Relaxed structures: GaAs0.125Sb0.875/Al0.3125Ga0.6875As0.25Sb0.75 on AlAs0.25Sb0.75(001)

Each layer is strained to the substrate's lattice, and an alloy is one quasirandom cell.

Bulk GaAs0.125Sb0.875, strained in its (001) plane (2 As, 16 Ga and 14 Sb atoms), relaxed in r2SCAN+rVV10:
32
Lattice="8.5419 0 0 0 8.5419 0 0 0 12.1271" pbc="T T T"
Ga 4.176 0.001 0.845
Ga 0.004 4.258 0.783
Ga 4.268 4.272 0.755
Ga 0.101 0.015 0.864
As 2.155 0.021 2.306
Sb 6.393 0.014 2.298
Sb 2.154 4.26 2.299
Sb 6.389 4.252 2.3
Ga 2.144 6.505 3.708
Ga 2.222 2.049 3.792
Ga 6.405 6.408 3.791
Ga 6.308 2.128 3.868
Sb 0.009 2.12 5.28
As 4.252 2.114 5.275
Sb 0.02 6.422 5.279
Sb 4.255 6.421 5.281
Ga 4.27 0.095 6.738
Ga 4.255 4.17 6.713
Ga 8.54 0.002 6.82
Ga 0.012 4.268 6.8
Sb 2.152 0.017 8.31
Sb 6.388 0.017 8.311
Sb 2.153 4.251 8.309
Sb 6.387 4.254 8.313
Ga 2.152 6.405 9.826
Ga 2.135 2.135 9.855
Ga 6.408 2.118 9.878
Ga 6.39 6.423 9.855
Sb 0.018 2.119 11.399
Sb 4.255 2.116 11.396
Sb 0.019 6.424 11.394
Sb 4.253 6.427 11.395

Bulk Al0.3125Ga0.6875As0.25Sb0.75, strained in its (001) plane (5 Al, 4 As, 11 Ga and 12 Sb atoms), relaxed in r2SCAN+rVV10:
32
Lattice="8.5419 0 0 0 8.5419 0 0 0 11.9596" pbc="T T T"
Ga 4.256 4.171 0.642
Ga 0.013 4.276 0.713
Ga 4.277 0.076 0.794
Al 8.537 0.008 0.91
As 2.159 0.02 2.194
As 6.384 0.012 2.209
Sb 2.153 4.258 2.216
Sb 6.39 4.264 2.216
Al 2.142 2.02 3.646
Al 2.153 6.53 3.618
Al 6.401 2.005 3.674
Ga 6.382 6.526 3.665
Sb 0.018 2.079 5.208
Sb 4.255 2.086 5.222
Sb 0.013 6.469 5.205
Sb 4.252 6.461 5.218
Al 0.002 4.259 6.705
Ga 4.27 4.274 6.686
Ga 0.099 0.018 6.838
Ga 4.178 0.002 6.821
As 2.155 0.019 8.261
Sb 6.393 0.015 8.254
Sb 6.382 4.246 8.258
Sb 2.161 4.259 8.255
Ga 6.406 6.418 9.742
Ga 2.144 6.517 9.665
Ga 2.225 2.033 9.75
Ga 6.304 2.111 9.829
Sb 0.007 2.093 11.236
As 4.253 2.082 11.24
Sb 4.258 6.438 11.23
Sb 0.019 6.459 11.231

A superlattice of the two layers (9 Al, 10 As, 39 Ga and 38 Sb atoms), relaxed in r2SCAN:
96
Lattice="8.5419 0 0 0 8.5419 0 0 0 36.131" pbc="T T T"
Ga 0.002 4.259 0.732
Ga 4.27 4.274 0.705
Ga 0.099 0.015 0.891
Ga 4.179 0.001 0.874
As 2.155 0.018 2.324
Sb 6.395 0.013 2.321
Sb 2.154 4.264 2.262
Sb 6.389 4.252 2.266
Ga 2.145 6.494 3.711
Ga 2.221 2.06 3.786
Ga 6.406 6.396 3.788
Ga 6.31 2.138 3.864
Sb 0.01 2.128 5.284
As 4.252 2.124 5.274
Sb 0.02 6.414 5.282
Sb 4.258 6.413 5.284
Ga 4.27 0.097 6.736
Ga 4.256 4.169 6.726
Ga 0 0.003 6.822
Ga 0.012 4.268 6.812
Sb 2.154 0.018 8.32
Sb 6.388 0.019 8.321
Sb 2.154 4.252 8.32
Sb 6.388 4.256 8.326
Ga 2.153 6.403 9.842
Ga 2.136 2.139 9.87
Ga 6.41 2.123 9.893
Ga 6.389 6.424 9.871
Sb 0.02 2.127 11.42
Sb 4.256 2.125 11.415
Sb 0.019 6.42 11.414
Sb 4.252 6.421 11.416
Ga 4.269 4.273 12.924
Ga 0.102 0.018 13.004
Ga 4.173 0.004 12.981
Ga 0.004 4.261 12.95
As 2.156 0.025 14.442
Sb 6.392 0.018 14.429
Sb 2.155 4.263 14.479
Sb 6.389 4.252 14.48
Ga 6.41 6.434 15.946
Ga 2.142 6.53 15.871
Ga 2.223 2.03 15.958
Ga 6.307 2.103 16.032
Sb 0.007 2.084 17.449
As 4.255 2.074 17.449
Sb 4.259 6.44 17.437
Sb 0.02 6.47 17.445
Ga 4.258 4.168 18.811
Ga 0.013 4.276 18.879
Ga 4.277 0.068 18.974
Al 8.538 0.008 19.091
As 2.158 0.019 20.379
As 6.386 0.013 20.393
Sb 2.152 4.257 20.387
Sb 6.392 4.265 20.39
Al 2.142 2.022 21.828
Al 2.151 6.525 21.801
Ga 6.382 6.526 21.85
Al 6.401 2.009 21.855
Sb 0.018 2.079 23.393
Sb 4.255 2.088 23.405
Sb 0.014 6.463 23.392
Sb 4.25 6.457 23.402
Al 0.002 4.256 24.896
Ga 4.27 4.273 24.878
Ga 0.098 0.017 25.025
Ga 4.176 0.002 25.007
Sb 6.391 0.014 26.447
Sb 2.16 4.261 26.447
As 2.155 0.02 26.454
Sb 6.382 4.245 26.451
Ga 2.223 2.035 27.947
Ga 6.405 6.418 27.938
Ga 2.143 6.517 27.864
Ga 6.303 2.108 28.027
Sb 0.006 2.094 29.438
As 4.251 2.081 29.443
Sb 4.257 6.434 29.432
Sb 0.018 6.458 29.433
Ga 4.257 4.167 30.812
Ga 0.013 4.275 30.881
Ga 4.276 0.071 30.959
Al 8.537 0.008 31.07
As 2.154 0.02 32.362
As 6.388 0.014 32.376
Sb 2.152 4.257 32.387
Sb 6.392 4.265 32.388
Al 2.139 2.017 33.819
Al 6.404 2.005 33.844
Al 2.149 6.53 33.788
Ga 6.386 6.532 33.837
Sb 0.017 2.077 35.387
Sb 4.256 2.078 35.389
Sb 0.013 6.465 35.383
Sb 4.251 6.468 35.383
